Relaxed crystal structures

Zr5Pt3O (P63/mcm), relaxed in r2SCAN:
{"group": "P6_3/mcm", "cell": {"a": 8.211, "c": 5.38}, "sites": [["Zr", "4d", "1/3", "2/3", 0], ["Zr", "6g", 0.2376, 0, 0.25], ["Pt", "6g", 0.5993, 0, 0.25], ["O", "2b", 0, 0, 0]]}

Zr6O (R-3), relaxed in r2SCAN:
{"group": "R-3", "cell": {"a": 5.648, "c": 15.529}, "sites": [["Zr", "18f", 0.3288, -0.0003, 0.0851], ["O", "3a", 0, 0, 0]]}

Zr6O (C2/m), relaxed in r2SCAN:
{"group": "C2/m", "cell": {"a": 5.6, "b": 9.644, "c": 5.612, "beta": 109.6}, "sites": [["Zr", "4i", 0.7513, 0, 0.2457], ["Zr", "8j", 0.2492, 0.1652, 0.2573], ["O", "2a", 0, 0, 0]]}

Zr6Cd2O (Fm-3m), relaxed in r2SCAN:
{"group": "Fm-3m", "cell": {"a": 8.967}, "sites": [["Zr", "24e", 0.2552, 0, 0], ["Cd", "8c", 0.25, 0.25, 0.25], ["O", "4a", 0, 0, 0]]}

Zr5Bi3O (P63/mcm), relaxed in PBEsol:
{"group": "P6_3/mcm", "cell": {"a": 8.501, "c": 5.823}, "sites": [["Zr", "4d", "1/3", "2/3", 0], ["Zr", "6g", 0.2208, 0, 0.25], ["Bi", "6g", 0.599, 0, 0.25], ["O", "2b", 0, 0, 0]]}

Zr3RhO (Cmcm), relaxed in PBEsol:
{"group": "Cmcm", "cell": {"a": 3.333, "b": 11.048, "c": 8.866}, "sites": [["Zr", "4c", 0, 0.4421, 0.25], ["Zr", "8f", 0, 0.134, 0.057], ["Rh", "4c", 0, 0.7475, 0.25], ["O", "4b", 0, 0.5, 0]]}

Zr8O (P-3m1), relaxed in r2SCAN:
{"group": "P-3m1", "cell": {"a": 3.227, "c": 20.932}, "sites": [["Zr", "2d", "1/3", "2/3", 0.0654], ["Zr", "2d", "2/3", "1/3", 0.188], ["Zr", "2c", 0, 0, 0.3138], ["Zr", "2d", "1/3", "2/3", 0.4378], ["O", "1a", 0, 0, 0]]}

Zr9O (C2/m), relaxed in r2SCAN:
{"group": "C2/m", "cell": {"a": 5.629, "b": 9.763, "c": 8.014, "beta": 103.52}, "sites": [["Zr", "4i", 0.728, 0, 0.1711], ["Zr", "8j", 0.2216, 0.1646, 0.1698], ["Zr", "2d", 0, 0.5, 0.5], ["Zr", "4h", 0, 0.1661, 0.5], ["O", "2a", 0, 0, 0]]}

Zr9O (C2/m), relaxed in PBEsol:
{"group": "C2/m", "cell": {"a": 5.538, "b": 9.613, "c": 7.928, "beta": 103.49}, "sites": [["Zr", "4i", 0.727, 0, 0.1709], ["Zr", "8j", 0.2227, 0.1651, 0.1699], ["Zr", "2d", 0, 0.5, 0.5], ["Zr", "4h", 0, 0.1653, 0.5], ["O", "2a", 0, 0, 0]]}

Zr8TiO (C2/m), relaxed in r2SCAN:
{"group": "C2/m", "cell": {"a": 5.548, "b": 9.71, "c": 7.944, "beta": 103.61}, "sites": [["Zr", "4i", 0.7266, 0, 0.1746], ["Zr", "8j", 0.2297, 0.1618, 0.1737], ["Ti", "2d", 0, 0.5, 0.5], ["Zr", "4h", 0, 0.1661, 0.5], ["O", "2a", 0, 0, 0]]}

Zr15O2 (P-3), relaxed in r2SCAN:
{"group": "P-3", "cell": {"a": 5.617, "c": 13.058}, "sites": [["Zr", "6g", 0.3334, -0.004, 0.0983], ["Zr", "6g", 0.6631, -0.0054, 0.3018], ["Zr", "1b", 0, 0, 0.5], ["Zr", "2d", "1/3", "2/3", 0.5049], ["O", "2d", "1/3", "2/3", 0.197]]}

Zr5O (P-3), relaxed in r2SCAN:
{"group": "P-3", "cell": {"a": 5.624, "c": 13.067}, "sites": [["Zr", "6g", 0.3246, -0.0091, 0.1002], ["Zr", "6g", 0.6642, -0.0038, 0.3011], ["Zr", "1b", 0, 0, 0.5], ["Zr", "2d", "1/3", "2/3", 0.5044], ["O", "2d", "1/3", "2/3", 0.1975], ["O", "1a", 0, 0, 0]]}

Zr15O2 (P-3), relaxed in PBEsol:
{"group": "P-3", "cell": {"a": 5.539, "c": 12.884}, "sites": [["Zr", "6g", 0.3338, -0.0027, 0.0988], ["Zr", "6g", 0.6647, -0.0041, 0.3021], ["Zr", "1b", 0, 0, 0.5], ["Zr", "2d", "1/3", "2/3", 0.5037], ["O", "2d", "1/3", "2/3", 0.1976]]}
